Relaxed point defects in Ti4BN2 (Cmcm)

Each is one defect in a periodic cell, named by the atoms that it adds and removes. Nearby atoms may have rearranged, and its site needn't be the most stable one. Unless it was free, the lattice is the bulk crystal's, which may come from another functional.

Y in place of one Ti atom (B14N28Ti55Y), relaxed in r2SCAN:
98
Lattice="0 -9.8793 0 0 0 10.212 -10.6642 4.9397 0" pbc="T T T"
Ti -7.581 -4.94 0
Ti -4.575 -4.94 0
Ti -1.528 -4.94 0
Ti -9.137 0 0
Ti -6.089 0 0
Ti -3.084 0 0
Y 0 0 0
N -3.061 -6.274 0.644
N 0 -6.276 0.644
N -7.603 -1.334 0.644
N -6.088 -6.287 0.65
N -1.615 -1.424 0.685
N -4.576 -1.348 0.65
N -9.05 3.516 0.685
Ti -4.572 -7.606 1.185
Ti -1.55 -7.567 1.177
Ti -6.092 -2.666 1.185
Ti -3.084 -2.699 1.198
Ti 0 -2.712 1.203
Ti -9.115 -2.627 1.177
Ti -7.58 2.241 1.198
B -7.615 -3.889 2.545
B -3.049 1.051 2.545
B 0 -8.824 2.608
Ti -9.121 -5.534 2.575
Ti -6.095 -5.518 2.561
Ti -3.057 -5.513 2.562
Ti 0 -5.514 2.559
B -4.58 -3.9 2.579
B -1.529 -3.903 2.575
Ti -7.608 -0.573 2.562
Ti -4.569 -0.578 2.561
Ti -1.543 -0.595 2.575
B -9.135 1.037 2.575
B -6.084 1.04 2.579
Ti -4.571 -7.608 3.924
Ti -1.524 -7.601 3.927
Ti -9.14 -2.662 3.927
Ti -6.093 -2.668 3.924
Ti -3.054 -2.676 3.928
Ti 0 -2.677 3.929
Ti -7.61 2.263 3.928
N -6.094 -6.284 4.464
N -3.051 -6.279 4.459
N 0 -6.279 4.462
N -7.613 -1.34 4.459
N -4.571 -1.344 4.464
N -1.525 -1.348 4.468
N -9.139 3.591 4.468
Ti -7.614 -4.94 5.106
Ti -4.577 -4.94 5.106
Ti -1.526 -4.94 5.106
Ti -9.138 0 5.106
Ti -6.087 0 5.106
Ti -3.05 0 5.106
Ti 0 0 5.106
N -1.525 -8.531 5.744
N -9.139 -3.591 5.744
N -6.094 -3.595 5.748
N 0 -3.6 5.749
N -4.571 1.344 5.748
N -3.051 -3.6 5.753
N -7.613 1.34 5.753
Ti -3.054 -7.203 6.283
Ti 0 -7.202 6.283
Ti -7.61 -2.263 6.283
Ti -4.571 -2.271 6.288
Ti -1.524 -2.278 6.285
Ti -9.14 2.662 6.285
Ti -6.093 2.668 6.288
B -4.58 -5.979 7.633
B -1.529 -5.977 7.637
Ti -9.121 -4.345 7.637
B 0 -1.055 7.604
B -9.135 -1.037 7.637
B -6.084 -1.04 7.633
Ti -1.543 0.595 7.637
B -7.615 -5.991 7.667
Ti -6.095 -4.361 7.651
Ti -3.057 -4.366 7.65
Ti 0 -4.366 7.653
B -3.049 -1.051 7.667
Ti -7.608 0.573 7.65
Ti -4.569 0.578 7.651
Ti -3.084 -7.18 9.014
Ti 0 -7.167 9.009
Ti -4.572 -2.273 9.027
Ti -1.55 -2.312 9.035
Ti -7.58 -2.241 9.014
Ti -9.115 2.627 9.035
Ti -6.092 2.666 9.027
N -1.615 -8.456 9.527
N -9.05 -3.516 9.527
N -6.088 -3.592 9.562
N -3.061 -3.605 9.568
N 0 -3.603 9.568
N -7.603 1.334 9.568
N -4.576 1.348 9.562

Y in place of one B atom (B13N28Ti56Y), relaxed in r2SCAN:
98
Lattice="0 -9.8793 0 0 0 10.212 -10.6642 4.9397 0" pbc="T T T"
N -6.099 -6.282 0.642
N -3.098 -6.231 0.623
N -1.539 -1.379 0.6
N -10.662 -1.347 0.639
N -7.561 -1.291 0.623
N -4.561 -1.343 0.642
N -9.121 3.56 0.6
Ti -1.656 -7.514 1.072
Ti -9.003 -2.574 1.072
Ti -4.58 -7.609 1.181
Ti -6.079 -2.67 1.181
Ti -3.073 -2.692 1.169
Ti -7.586 2.247 1.169
Ti -10.662 2.258 1.16
Ti -6.125 -5.514 2.554
Ti -3.085 -5.473 2.554
B -7.717 -3.875 2.555
B -4.609 -3.885 2.554
B -1.535 -3.866 2.554
Y -10.661 -3.764 2.555
Ti -1.62 -0.771 2.554
Ti -10.662 -0.581 2.554
Ti -4.534 -0.575 2.554
Ti -7.574 -0.532 2.554
B -9.124 1.075 2.554
B -6.05 1.055 2.554
B -2.943 1.065 2.554
Ti -9.039 4.167 2.554
Ti -4.58 -7.609 3.927
Ti -6.079 -2.669 3.927
Ti -3.073 -2.692 3.938
Ti -7.586 2.248 3.938
Ti -10.662 2.258 3.947
Ti -1.657 -7.513 4.036
Ti -9.002 -2.573 4.036
N -6.099 -6.282 4.466
N -3.098 -6.231 4.485
N -1.539 -1.379 4.508
N -10.662 -1.347 4.468
N -7.561 -1.291 4.485
N -4.56 -1.342 4.466
N -9.121 3.56 4.508
Ti -7.612 -4.939 5.113
Ti -4.597 -4.935 5.117
Ti -1.524 -4.924 5.118
Ti -9.135 0.016 5.119
Ti -6.062 0.005 5.118
Ti -3.048 0 5.114
Ti -10.662 4.887 5.17
N -1.53 -8.538 5.791
N -9.129 -3.599 5.791
N -6.09 -3.588 5.76
N -3.056 -3.599 5.769
N -10.662 1.33 5.767
N -7.603 1.341 5.769
N -4.57 1.352 5.76
Ti -3.071 -7.199 6.314
Ti -10.662 -2.266 6.299
Ti -7.588 -2.259 6.314
Ti -4.568 -2.265 6.299
Ti -1.528 -2.3 6.312
Ti -9.131 2.639 6.312
Ti -6.091 2.674 6.299
B -7.609 -5.989 7.66
B -4.58 -5.974 7.66
B -1.53 -5.987 7.66
Ti -9.118 -4.365 7.66
Ti -6.099 -4.364 7.66
Ti -3.054 -4.374 7.66
B -9.129 -1.047 7.66
B -6.079 -1.035 7.66
B -3.05 -1.049 7.66
Ti -10.662 0.547 7.66
Ti -7.605 0.566 7.66
Ti -4.56 0.575 7.66
Ti -1.541 0.575 7.66
B -10.662 3.902 7.66
Ti -3.071 -7.199 9.005
Ti -10.661 -2.266 9.021
Ti -7.588 -2.26 9.006
Ti -4.569 -2.266 9.021
Ti -1.528 -2.301 9.008
Ti -9.131 2.639 9.008
Ti -6.091 2.674 9.021
N -1.53 -8.538 9.529
N -9.129 -3.599 9.529
N -6.09 -3.589 9.56
N -3.056 -3.599 9.551
N -10.662 1.33 9.553
N -7.603 1.341 9.551
N -4.569 1.351 9.56
Ti -7.612 -4.94 10.206
Ti -4.596 -4.935 10.202
Ti -1.524 -4.924 10.202
Ti -9.135 0.016 10.201
Ti -6.063 0.004 10.201
Ti -3.048 -0.001 10.205
Ti -10.662 4.888 10.152

Y in place of one N atom (B14N27Ti56Y), relaxed in r2SCAN:
98
Lattice="0 -9.8793 0 0 0 10.212 -10.6642 4.9397 0" pbc="T T T"
N -6.07 -6.288 0.619
N -3.049 -6.281 0.63
N -7.61 -1.342 0.63
N -4.589 -1.348 0.619
N -1.532 -1.341 0.6
N -9.127 3.598 0.6
Ti -3.062 -2.654 1.139
Ti -10.662 2.287 1.139
Ti -7.597 2.286 1.139
Ti -1.703 -7.784 1.159
Ti -4.583 -7.633 1.158
Ti -8.955 -2.845 1.159
Ti -6.076 -2.694 1.158
Y -10.662 -0.998 1.681
B -1.552 -3.822 2.364
B -9.108 1.116 2.363
Ti -9.128 -5.493 2.511
Ti -6.073 -5.543 2.533
Ti -3.02 -5.507 2.535
B -4.56 -3.905 2.521
B -10.662 -3.793 2.475
Ti -7.64 -0.567 2.535
Ti -4.586 -0.603 2.533
Ti -1.531 -0.553 2.511
B -6.099 1.034 2.52
B -7.568 -3.925 2.555
B -3.092 1.014 2.554
Ti -10.662 0.251 3.591
Ti -4.558 -7.619 3.897
Ti -1.507 -7.583 3.94
Ti -6.101 -2.679 3.897
Ti -3.043 -2.687 3.888
Ti -9.152 -2.643 3.94
Ti -7.617 2.253 3.887
Ti -10.662 2.567 3.918
N -6.088 -6.305 4.434
N -4.572 -1.366 4.434
N -3.043 -6.288 4.464
N -7.616 -1.348 4.464
N -1.589 -1.303 4.45
N -9.07 3.636 4.45
N -10.662 -1.418 4.672
Ti -4.578 -4.962 5.099
Ti -10.662 -4.937 5.121
Ti -7.598 -4.949 5.075
Ti -6.081 -0.023 5.1
Ti -3.061 -0.01 5.077
Ti -1.628 -5.043 5.417
Ti -9.032 -0.104 5.417
N -10.662 1.282 5.644
N -6.081 -3.615 5.722
N -3.069 -3.595 5.72
N -7.59 1.345 5.721
N -4.578 1.325 5.722
N -1.534 -8.559 5.752
N -9.125 -3.619 5.752
Ti -3.073 -7.26 6.293
Ti -7.586 -2.321 6.293
Ti -4.576 -2.284 6.261
Ti -1.527 -2.284 6.257
Ti -9.133 2.655 6.257
Ti -6.083 2.656 6.261
Ti -10.662 -2.344 6.384
B -7.6 -6.021 7.626
B -4.571 -6.004 7.621
Ti -9.118 -4.415 7.644
Ti -6.084 -4.388 7.635
Ti -3.092 -4.354 7.638
B -6.088 -1.065 7.621
B -3.059 -1.082 7.625
Ti -1.541 0.525 7.644
Ti -7.567 0.585 7.638
Ti -4.575 0.551 7.635
B -10.662 3.863 7.616
B -1.539 -5.979 7.663
B -9.121 -1.04 7.662
Ti -10.662 0.574 7.658
Ti -3.05 -7.23 9.003
Ti -7.609 -2.291 9.003
Ti -4.591 -2.268 8.995
Ti -1.523 -2.258 8.986
Ti -9.136 2.682 8.987
Ti -6.068 2.672 8.996
Ti -10.662 -2.321 9.066
N -1.543 -8.58 9.522
N -9.116 -3.64 9.522
N -6.079 -3.612 9.535
N -3.087 -3.569 9.527
N -4.58 1.327 9.535
N -7.572 1.37 9.527
N -10.662 1.308 9.568
Ti -1.668 -4.911 9.985
Ti -8.991 0.029 9.986
Ti -7.579 -4.967 10.175
Ti -4.578 -4.95 10.196
Ti -6.081 -0.011 10.196
Ti -3.08 -0.027 10.176
Ti -10.662 4.934 10.191
